Relaxed structures: Cmcm TiSi2(010) on P-3m1 Ge2As2Te5(0001)

6 cells of TiSi2(010) on 5 of Ge2As2Te5(0001), with [001] along [1-100]; the film is strained by −0.1% and −2.7% in the plane and +1.1% along its normal. The learned potential PET-MAD placed the film on the substrate, for up to three pairs of terminations. DFT then relaxed up to 6 Å on each side of the interface, with the rest of the substrate held and the rest of the film rigid, and the same atoms of each slab alone.

The interface (20 As, 20 Ge, 48 Si, 50 Te and 24 Ti atoms), relaxed in r2SCAN+rVV10:
162
Lattice="0 7.1205 0 -10.2775 -3.5602 0 0 0 60.48" pbc="T T F"
Te -8.221 -2.373 7.901
Te -10.276 1.187 7.901
Te -6.165 1.187 7.901
Te -2.054 1.187 7.901
Te -4.11 4.747 7.901
As -8.221 0.002 9.466
As -4.11 0.002 9.466
As 0.001 0.002 9.466
As -6.166 3.562 9.466
As -2.055 3.562 9.466
Te -10.273 -1.186 11.291
Te -6.162 -1.185 11.291
Te -8.218 2.375 11.291
Te -4.107 2.375 11.291
Te -2.051 5.935 11.291
Ge -8.222 -2.373 12.99
Ge -6.167 1.187 12.99
Ge -2.055 1.187 12.99
Ge -4.111 4.747 12.99
Ge 0 4.747 12.99
Te -8.222 0 14.763
Te -4.111 0 14.763
Te 0 0 14.763
Te -6.167 3.56 14.763
Te -2.055 3.56 14.763
Ge -6.167 -1.187 16.537
Ge -8.222 2.373 16.537
Ge -4.111 2.373 16.537
Ge 0 2.373 16.537
Ge -2.055 5.934 16.537
Te -8.222 -2.373 18.238
Te -6.167 1.187 18.238
Te -2.055 1.187 18.238
Te -4.111 4.747 18.238
Te 0 4.747 18.238
As -8.222 0 20.104
As -4.111 0 20.104
As 0 0 20.104
As -6.167 3.56 20.104
As -2.055 3.56 20.104
Te -6.167 -1.187 21.638
Te -8.222 2.373 21.638
Te -4.111 2.373 21.638
Te 0 2.373 21.638
Te -2.055 5.934 21.638
Te -8.222 -2.373 24.773
Te -6.167 1.187 24.773
Te -2.055 1.187 24.773
Te -4.111 4.747 24.773
Te 0 4.747 24.773
As -8.222 0 26.307
As -4.111 0 26.307
As 0 0 26.307
As -6.167 3.56 26.307
As -2.055 3.56 26.307
Te -6.167 -1.187 28.173
Te -8.222 2.373 28.173
Te -4.111 2.373 28.173
Te 0 2.373 28.173
Te -2.055 5.934 28.173
Ge -8.222 -2.373 29.875
Ge -6.167 1.187 29.875
Ge -2.055 1.187 29.875
Ge -4.111 4.747 29.875
Ge 0 4.747 29.875
Te -8.222 0 31.648
Te -4.111 0 31.648
Te 0 0 31.648
Te -6.167 3.56 31.648
Te -2.055 3.56 31.648
Ge -6.167 -1.187 33.422
Ge -8.222 2.373 33.422
Ge -4.111 2.373 33.422
Ge 0 2.373 33.422
Ge -2.055 5.934 33.422
Te -4.12 4.761 35.045
Te -8.268 -2.385 35.157
Te -10.247 1.175 35.156
Te -6.164 1.171 35.164
Te -2.076 1.177 35.16
As -4.103 0.203 36.801
As -10.25 -3.304 36.902
As -8.244 0.248 36.905
As -6.132 3.698 37.047
As -2.104 3.698 37.05
Te -4.11 2.408 38.504
Te -8.166 2.453 38.55
Te -0.047 2.459 38.55
Te -6.068 -1.261 38.709
Te -2.147 5.86 38.71
Ti -4.107 5.693 40.919
Ti -7.549 -1.431 41.061
Ti -0.662 5.69 41.061
Ti -7.55 2.144 41.16
Ti -0.662 2.142 41.159
Ti -4.106 2.151 41.174
Si -5.823 0.368 41.529
Si -2.39 0.368 41.53
Si -5.825 3.91 41.528
Si -2.387 3.91 41.523
Si -9.251 -3.202 41.571
Si -9.239 0.359 41.574
Si -5.812 -1.423 43.112
Si -2.4 5.696 43.111
Si -9.243 -1.425 43.188
Si -9.247 2.137 43.188
Si -5.816 2.139 43.179
Si -2.396 2.14 43.177
Ti -4.106 0.343 43.828
Ti -7.528 0.35 43.837
Ti -0.685 0.35 43.837
Ti -7.526 3.923 43.839
Ti -4.106 3.931 43.829
Ti -0.684 3.922 43.838
Si -7.528 -1.424 45.8
Si -4.106 -1.422 45.797
Si -9.245 0.356 45.842
Si -5.817 0.355 45.836
Si -2.395 0.355 45.835
Si -7.532 2.137 45.805
Si -4.106 2.136 45.802
Si -0.681 2.137 45.805
Si -9.245 3.916 45.841
Si -5.817 3.918 45.839
Si -2.396 3.918 45.838
Si -0.684 5.697 45.8
Ti -9.245 -1.425 47.81
Ti -5.819 -1.425 47.81
Ti -9.245 2.136 47.81
Ti -5.819 2.136 47.81
Ti -2.393 2.136 47.81
Ti -2.393 5.696 47.81
Si -7.533 0.355 48.453
Si -4.107 0.355 48.453
Si -0.681 0.355 48.453
Si -7.533 3.915 48.453
Si -4.107 3.915 48.453
Si -0.681 3.915 48.453
Si -7.535 -1.422 50.057
Si -4.109 -1.422 50.057
Si -7.535 2.138 50.057
Si -4.109 2.138 50.057
Si -0.683 2.138 50.057
Si -0.683 5.698 50.057
Ti -9.247 -3.203 50.59
Ti -9.247 0.357 50.59
Ti -5.821 0.357 50.59
Ti -2.396 0.357 50.59
Ti -5.821 3.918 50.59
Ti -2.396 3.918 50.59
Si -9.247 -1.417 52.618
Si -5.821 -1.417 52.618
Si -7.536 0.359 52.639
Si -4.11 0.359 52.639
Si -0.684 0.359 52.639
Si -9.247 2.144 52.618
Si -5.821 2.144 52.618
Si -2.395 2.144 52.618
Si -7.536 3.92 52.639
Si -4.11 3.92 52.639
Si -0.684 3.92 52.639
Si -2.395 5.704 52.618

The strained slab of Cmcm TiSi2(010) alone (48 Si and 24 Ti atoms), relaxed in r2SCAN+rVV10:
72
Lattice="0 7.1205 0 -10.2775 -3.5602 0 0 0 25.6" pbc="T T F"
Ti -7.533 -1.412 7.049
Ti -4.107 -1.411 7.05
Ti -4.107 2.148 7.049
Ti -0.681 5.708 7.049
Si -9.247 -3.192 7.144
Si -5.821 0.368 7.141
Ti -7.534 2.149 7.051
Ti -0.681 2.149 7.051
Si -2.395 3.929 7.141
Si -9.246 0.368 7.364
Si -2.394 0.368 7.364
Si -5.82 3.929 7.363
Si -9.244 -1.452 8.992
Si -5.822 -1.372 8.991
Si -5.818 2.108 8.991
Si -9.247 2.188 8.992
Si -2.396 2.188 8.991
Si -2.393 5.668 8.991
Ti -7.554 0.369 9.716
Ti -4.086 0.367 9.716
Ti -0.702 0.369 9.716
Ti -7.511 3.927 9.716
Ti -4.128 3.929 9.716
Ti -0.66 3.927 9.716
Si -9.245 -3.192 11.718
Si -7.533 -1.412 11.68
Si -4.107 -1.412 11.68
Si -9.246 0.368 11.721
Si -5.82 0.368 11.718
Si -2.394 0.368 11.721
Si -7.533 2.148 11.68
Si -4.107 2.148 11.68
Si -0.681 2.148 11.68
Si -5.82 3.929 11.721
Si -2.394 3.928 11.718
Si -0.681 5.709 11.68
Ti -9.245 -1.412 13.69
Ti -5.819 -1.412 13.69
Ti -9.245 2.148 13.69
Ti -5.819 2.148 13.69
Ti -2.394 2.148 13.69
Ti -2.394 5.708 13.69
Si -7.533 0.367 14.332
Si -4.107 0.367 14.332
Si -0.681 0.367 14.332
Si -7.533 3.928 14.332
Si -4.107 3.928 14.332
Si -0.681 3.928 14.332
Si -7.535 -1.41 15.937
Si -4.109 -1.41 15.937
Si -7.535 2.15 15.937
Si -4.109 2.15 15.937
Si -0.683 2.15 15.937
Si -0.683 5.711 15.937
Ti -9.248 -3.191 16.47
Ti -9.248 0.37 16.47
Ti -5.822 0.37 16.47
Ti -2.396 0.37 16.47
Ti -5.822 3.93 16.47
Ti -2.396 3.93 16.47
Si -9.247 -1.404 18.498
Si -5.821 -1.404 18.498
Si -7.536 0.372 18.519
Si -4.111 0.372 18.519
Si -0.685 0.372 18.519
Si -9.247 2.156 18.498
Si -5.821 2.156 18.498
Si -2.395 2.156 18.498
Si -7.536 3.932 18.519
Si -4.111 3.932 18.519
Si -0.685 3.932 18.519
Si -2.395 5.716 18.498

The interface (20 As, 20 Ge, 48 Si, 50 Te and 24 Ti atoms), relaxed in r2SCAN+rVV10:
162
Lattice="0 7.1205 0 -10.2775 -3.5602 0 0 0 60.48" pbc="T T F"
Te -8.221 -2.373 7.818
Te -10.276 1.187 7.818
Te -6.165 1.187 7.818
Te -2.054 1.187 7.818
Te -4.11 4.747 7.818
As -8.221 0.002 9.383
As -4.11 0.002 9.383
As 0.001 0.002 9.383
As -6.166 3.562 9.383
As -2.055 3.562 9.383
Te -10.273 -1.186 11.209
Te -6.162 -1.185 11.209
Te -8.218 2.375 11.209
Te -4.107 2.375 11.209
Te -2.051 5.935 11.209
Ge -8.222 -2.373 12.907
Ge -6.167 1.187 12.907
Ge -2.055 1.187 12.907
Ge -4.111 4.747 12.907
Ge 0 4.747 12.907
Te -8.222 0 14.68
Te -4.111 0 14.68
Te 0 0 14.68
Te -6.167 3.56 14.68
Te -2.055 3.56 14.68
Ge -6.167 -1.187 16.454
Ge -8.222 2.373 16.454
Ge -4.111 2.373 16.454
Ge 0 2.373 16.454
Ge -2.055 5.934 16.454
Te -8.222 -2.373 18.155
Te -6.167 1.187 18.155
Te -2.055 1.187 18.155
Te -4.111 4.747 18.155
Te 0 4.747 18.155
As -8.222 0 20.021
As -4.111 0 20.021
As 0 0 20.021
As -6.167 3.56 20.021
As -2.055 3.56 20.021
Te -6.167 -1.187 21.555
Te -8.222 2.373 21.555
Te -4.111 2.373 21.555
Te 0 2.373 21.555
Te -2.055 5.934 21.555
Te -8.222 -2.373 24.69
Te -6.167 1.187 24.69
Te -2.055 1.187 24.69
Te -4.111 4.747 24.69
Te 0 4.747 24.69
As -8.222 0 26.224
As -4.111 0 26.224
As 0 0 26.224
As -6.167 3.56 26.224
As -2.055 3.56 26.224
Te -6.167 -1.187 28.091
Te -8.222 2.373 28.091
Te -4.111 2.373 28.091
Te 0 2.373 28.091
Te -2.055 5.934 28.091
Ge -8.222 -2.373 29.792
Ge -6.167 1.187 29.792
Ge -2.055 1.187 29.792
Ge -4.111 4.747 29.792
Ge 0 4.747 29.792
Te -8.222 0 31.565
Te -4.111 0 31.565
Te 0 0 31.565
Te -6.167 3.56 31.565
Te -2.055 3.56 31.565
Ge -6.167 -1.187 33.339
Ge -8.222 2.373 33.339
Ge -4.111 2.373 33.339
Ge 0 2.373 33.339
Ge -2.055 5.934 33.339
Te -8.231 -2.366 34.968
Te -2.055 1.192 34.968
Te -6.176 1.158 35.069
Te -4.118 4.719 35.054
Te -0.001 4.69 35.091
As -8.295 0.127 36.748
As -1.96 3.682 36.742
As -4.15 -0.054 36.945
As 0 0.086 36.888
As -6.118 3.523 36.951
Te -8.303 2.42 38.372
Te -1.977 5.967 38.367
Te -6.062 -1.126 38.563
Te -4.207 2.45 38.584
Te -0.013 2.397 38.793
Si -6.856 0.615 40.802
Si -3.455 4.174 40.758
Si -0.015 4.195 40.8
Si -3.437 0.621 40.902
Si -0.017 0.614 40.856
Si -6.874 4.18 40.895
Ti -8.563 2.394 41.3
Ti -1.747 5.954 41.297
Ti -8.594 -1.159 41.396
Ti -5.171 -1.165 41.352
Ti -5.14 2.399 41.359
Ti -1.716 2.404 41.395
Si -8.579 -2.939 43.328
Si -6.861 -1.162 43.348
Si -3.437 -1.163 43.337
Si -8.578 0.618 43.321
Si -5.158 0.618 43.326
Si -1.732 0.621 43.327
Si -6.874 2.398 43.34
Si -3.45 2.399 43.346
Si -0.017 2.398 43.342
Si -5.153 4.178 43.326
Si -1.732 4.178 43.319
Si -0.017 5.96 43.324
Ti -6.87 0.622 45.349
Ti -3.444 0.614 45.344
Ti -0.017 0.609 45.342
Ti -6.868 4.175 45.344
Ti -3.442 4.183 45.347
Ti -0.017 4.187 45.337
Si -8.582 -1.162 45.955
Si -5.156 -1.162 45.955
Si -8.582 2.398 45.955
Si -5.156 2.398 45.955
Si -1.73 2.398 45.955
Si -1.73 5.958 45.955
Si -8.581 -2.942 47.533
Si -8.581 0.618 47.533
Si -5.156 0.618 47.533
Si -1.73 0.618 47.533
Si -5.156 4.178 47.533
Si -1.73 4.178 47.533
Ti -6.868 -1.162 48.127
Ti -3.442 -1.162 48.127
Ti -6.868 2.399 48.127
Ti -3.442 2.399 48.127
Ti -0.017 2.398 48.127
Ti -0.017 5.959 48.127
Si -6.867 0.62 50.119
Si -3.441 0.621 50.119
Si -0.015 0.621 50.119
Si -6.867 4.181 50.119
Si -3.441 4.181 50.119
Si -0.015 4.181 50.119
Si -8.58 -1.159 50.16
Si -5.154 -1.159 50.16
Si -8.58 2.401 50.16
Si -5.154 2.401 50.16
Si -1.728 2.402 50.16
Si -1.728 5.962 50.16
Ti -8.581 -2.942 52.107
Ti -8.581 0.618 52.107
Ti -5.155 0.618 52.107
Ti -1.729 0.618 52.107
Ti -5.155 4.178 52.107
Ti -1.729 4.178 52.107
Si -6.867 -1.163 52.738
Si -3.441 -1.163 52.738
Si -6.867 2.398 52.738
Si -3.441 2.398 52.738
Si -0.016 2.398 52.738
Si -0.016 5.958 52.738

The strained slab of Cmcm TiSi2(010) alone (48 Si and 24 Ti atoms), relaxed in r2SCAN+rVV10:
72
Lattice="0 7.1205 0 -10.2775 -3.5602 0 0 0 25.6" pbc="T T F"
Si -6.87 0.62 6.9
Si -3.444 0.619 6.901
Si -0.019 0.62 6.901
Si -6.871 4.18 6.901
Si -3.445 4.18 6.901
Si -0.019 4.18 6.9
Ti -8.583 -1.16 7.424
Ti -5.158 -1.161 7.424
Ti -8.583 2.399 7.424
Ti -5.158 2.4 7.424
Ti -1.732 2.4 7.424
Ti -1.732 5.96 7.424
Si -8.584 -2.941 9.385
Si -6.871 -1.161 9.41
Si -3.445 -1.161 9.41
Si -8.584 0.62 9.386
Si -5.158 0.62 9.386
Si -1.732 0.62 9.385
Si -6.871 2.4 9.41
Si -3.445 2.4 9.41
Si -0.019 2.4 9.41
Si -5.158 4.18 9.386
Si -1.732 4.18 9.386
Si -0.019 5.96 9.41
Ti -6.871 0.62 11.394
Ti -3.445 0.62 11.394
Ti -0.019 0.62 11.394
Ti -6.871 4.18 11.394
Ti -3.445 4.18 11.394
Ti -0.019 4.18 11.394
Si -8.584 -1.161 12.019
Si -5.158 -1.161 12.019
Si -8.584 2.4 12.019
Si -5.158 2.4 12.019
Si -1.732 2.4 12.019
Si -1.732 5.96 12.019
Si -8.584 -2.941 13.596
Si -8.584 0.619 13.596
Si -5.158 0.619 13.596
Si -1.732 0.619 13.596
Si -5.158 4.18 13.596
Si -1.732 4.18 13.596
Ti -6.871 -1.16 14.191
Ti -3.445 -1.16 14.191
Ti -6.871 2.4 14.191
Ti -3.445 2.4 14.191
Ti -0.019 2.4 14.191
Ti -0.019 5.96 14.191
Si -8.582 -1.157 16.224
Si -5.156 -1.157 16.224
Si -6.869 0.622 16.183
Si -3.443 0.622 16.183
Si -0.018 0.622 16.183
Si -8.582 2.403 16.224
Si -5.156 2.403 16.224
Si -1.731 2.403 16.224
Si -6.869 4.182 16.183
Si -3.443 4.182 16.183
Si -0.018 4.182 16.183
Si -1.731 5.963 16.224
Ti -8.583 -2.941 18.17
Ti -8.583 0.62 18.17
Ti -5.157 0.62 18.17
Ti -1.731 0.62 18.17
Ti -5.157 4.18 18.17
Ti -1.731 4.18 18.17
Si -6.87 -1.161 18.801
Si -3.444 -1.161 18.801
Si -6.87 2.399 18.801
Si -3.444 2.399 18.801
Si -0.018 2.399 18.801
Si -0.018 5.959 18.801

The interface (20 As, 20 Ge, 48 Si, 50 Te and 24 Ti atoms), relaxed in r2SCAN+rVV10:
162
Lattice="0 7.1205 0 -10.2775 -3.5602 0 0 0 60.48" pbc="T T F"
Te -8.221 -2.373 7.823
Te -10.276 1.187 7.823
Te -6.165 1.187 7.823
Te -2.054 1.187 7.823
Te -4.11 4.747 7.823
As -8.221 0.002 9.388
As -4.11 0.002 9.388
As 0.001 0.002 9.388
As -6.166 3.562 9.388
As -2.055 3.562 9.388
Te -10.273 -1.186 11.214
Te -6.162 -1.185 11.214
Te -8.218 2.375 11.214
Te -4.107 2.375 11.214
Te -2.051 5.935 11.214
Ge -8.222 -2.373 12.912
Ge -6.167 1.187 12.912
Ge -2.055 1.187 12.912
Ge -4.111 4.747 12.912
Ge 0 4.747 12.912
Te -8.222 0 14.686
Te -4.111 0 14.686
Te 0 0 14.686
Te -6.167 3.56 14.686
Te -2.055 3.56 14.686
Ge -6.167 -1.187 16.459
Ge -8.222 2.373 16.459
Ge -4.111 2.373 16.459
Ge 0 2.373 16.459
Ge -2.055 5.934 16.459
Te -8.222 -2.373 18.16
Te -6.167 1.187 18.16
Te -2.055 1.187 18.16
Te -4.111 4.747 18.16
Te 0 4.747 18.16
As -8.222 0 20.026
As -4.111 0 20.026
As 0 0 20.026
As -6.167 3.56 20.026
As -2.055 3.56 20.026
Te -6.167 -1.187 21.561
Te -8.222 2.373 21.561
Te -4.111 2.373 21.561
Te 0 2.373 21.561
Te -2.055 5.934 21.561
Te -8.222 -2.373 24.696
Te -6.167 1.187 24.696
Te -2.055 1.187 24.696
Te -4.111 4.747 24.696
Te 0 4.747 24.696
As -8.222 0 26.23
As -4.111 0 26.23
As 0 0 26.23
As -6.167 3.56 26.23
As -2.055 3.56 26.23
Te -6.167 -1.187 28.096
Te -8.222 2.373 28.096
Te -4.111 2.373 28.096
Te 0 2.373 28.096
Te -2.055 5.934 28.096
Ge -8.222 -2.373 29.797
Ge -6.167 1.187 29.797
Ge -2.055 1.187 29.797
Ge -4.111 4.747 29.797
Ge 0 4.747 29.797
Te -8.222 0 31.571
Te -4.111 0 31.571
Te 0 0 31.571
Te -6.167 3.56 31.571
Te -2.055 3.56 31.571
Ge -6.167 -1.187 33.344
Ge -8.222 2.373 33.344
Ge -4.111 2.373 33.344
Ge 0 2.373 33.344
Ge -2.055 5.934 33.344
Te -10.275 1.201 35.024
Te -6.169 1.203 35.023
Te -2.062 1.198 35.024
Te -8.22 -2.38 35.073
Te -4.116 4.739 35.073
As -8.185 -0.021 36.912
As -4.146 -0.022 36.908
As -2.002 3.541 36.901
As -6.164 3.609 36.868
As -0.064 7.093 36.901
Te -4.067 2.361 38.448
Te -10.244 -1.2 38.496
Te -6.163 -1.158 38.545
Te -8.273 2.365 38.458
Te -2.094 5.927 38.507
Si -7.883 -1.285 41.14
Si -4.387 -1.284 41.129
Si -1.074 2.282 41.207
Si -0.915 5.841 41.198
Si -9.557 -3.062 41.297
Si -9.546 0.513 41.292
Si -6.129 0.541 41.296
Si -2.719 0.517 41.296
Si -7.784 2.289 41.278
Si -4.471 2.293 41.293
Si -6.133 4.038 41.309
Si -2.709 4.056 41.298
Ti -6.133 -1.269 43.219
Ti -2.679 5.849 43.247
Ti -9.586 -1.274 43.254
Ti -9.533 2.286 43.317
Ti -2.729 2.286 43.329
Ti -6.13 2.286 43.395
Si -7.851 0.496 43.845
Si -4.416 0.496 43.844
Si -0.992 0.506 43.848
Si -7.847 4.079 43.844
Si -4.415 4.079 43.845
Si -0.993 4.068 43.85
Si -7.844 -1.273 45.451
Si -4.419 -1.272 45.452
Si -7.852 2.288 45.458
Si -4.413 2.288 45.459
Si -0.986 2.287 45.452
Si -0.998 5.847 45.453
Ti -9.557 -3.053 46.069
Ti -9.557 0.507 46.069
Ti -6.132 0.507 46.069
Ti -2.706 0.507 46.069
Ti -6.132 4.067 46.069
Ti -2.706 4.067 46.069
Si -9.557 -1.273 48.054
Si -6.132 -1.273 48.054
Si -7.845 0.507 48.068
Si -4.419 0.507 48.068
Si -0.993 0.507 48.068
Si -9.557 2.287 48.054
Si -6.132 2.287 48.054
Si -2.706 2.287 48.054
Si -7.845 4.067 48.068
Si -4.419 4.067 48.068
Si -0.993 4.067 48.068
Si -2.706 5.847 48.054
Ti -7.844 -1.275 50.02
Ti -4.418 -1.275 50.02
Ti -7.844 2.285 50.02
Ti -4.418 2.285 50.02
Ti -0.993 2.285 50.02
Ti -0.993 5.845 50.02
Si -9.558 -3.055 50.725
Si -9.558 0.505 50.725
Si -6.132 0.505 50.725
Si -2.707 0.505 50.725
Si -6.132 4.065 50.725
Si -2.707 4.065 50.725
Si -9.561 -1.273 52.449
Si -6.135 -1.273 52.449
Si -9.561 2.287 52.449
Si -6.135 2.287 52.449
Si -2.709 2.287 52.449
Si -2.709 5.847 52.449
Ti -7.847 0.506 52.672
Ti -4.421 0.506 52.672
Ti -0.996 0.506 52.672
Ti -7.847 4.066 52.672
Ti -4.421 4.066 52.672
Ti -0.996 4.066 52.672

The strained slab of Cmcm TiSi2(010) alone (48 Si and 24 Ti atoms), relaxed in r2SCAN+rVV10:
72
Lattice="0 7.1205 0 -10.2775 -3.5602 0 0 0 25.6" pbc="T T F"
Si -7.843 -1.258 6.991
Si -4.418 -1.258 6.991
Si -7.843 2.302 6.991
Si -4.418 2.302 6.991
Si -0.991 2.303 6.991
Si -0.991 5.862 6.991
Si -9.554 -3.038 7.062
Si -9.555 0.522 7.061
Si -6.131 0.522 7.061
Si -2.705 0.522 7.061
Si -6.131 4.082 7.062
Si -2.705 4.082 7.061
Ti -9.556 -1.258 9.14
Ti -6.13 -1.258 9.14
Ti -9.556 2.302 9.14
Ti -6.13 2.302 9.14
Ti -2.704 2.302 9.14
Ti -2.704 5.862 9.14
Si -7.843 0.522 9.625
Si -4.417 0.522 9.625
Si -0.991 0.522 9.625
Si -7.843 4.082 9.625
Si -4.417 4.082 9.625
Si -0.991 4.082 9.625
Si -7.843 -1.259 11.258
Si -4.417 -1.259 11.258
Si -7.843 2.302 11.258
Si -4.417 2.302 11.258
Si -0.991 2.302 11.258
Si -0.991 5.862 11.258
Ti -9.556 -3.039 11.913
Ti -9.556 0.521 11.913
Ti -6.13 0.521 11.913
Ti -2.704 0.521 11.913
Ti -6.13 4.082 11.913
Ti -2.704 4.082 11.913
Si -9.556 -1.259 13.897
Si -6.13 -1.259 13.897
Si -7.843 0.521 13.911
Si -4.417 0.521 13.911
Si -0.991 0.521 13.911
Si -9.556 2.301 13.897
Si -6.13 2.301 13.897
Si -2.704 2.301 13.897
Si -7.843 4.082 13.911
Si -4.417 4.082 13.911
Si -0.991 4.082 13.911
Si -2.704 5.862 13.897
Ti -7.843 -1.261 15.864
Ti -4.417 -1.261 15.864
Ti -7.843 2.3 15.864
Ti -4.417 2.3 15.864
Ti -0.991 2.3 15.864
Ti -0.991 5.86 15.864
Si -9.557 -3.04 16.568
Si -9.557 0.52 16.568
Si -6.131 0.52 16.568
Si -2.705 0.52 16.568
Si -6.131 4.08 16.568
Si -2.705 4.08 16.568
Si -9.559 -1.259 18.293
Si -6.133 -1.259 18.293
Si -9.559 2.302 18.293
Si -6.133 2.302 18.293
Si -2.707 2.302 18.293
Si -2.707 5.862 18.293
Ti -7.846 0.521 18.515
Ti -4.42 0.521 18.515
Ti -0.994 0.521 18.515
Ti -7.846 4.081 18.515
Ti -4.42 4.081 18.515
Ti -0.994 4.081 18.515
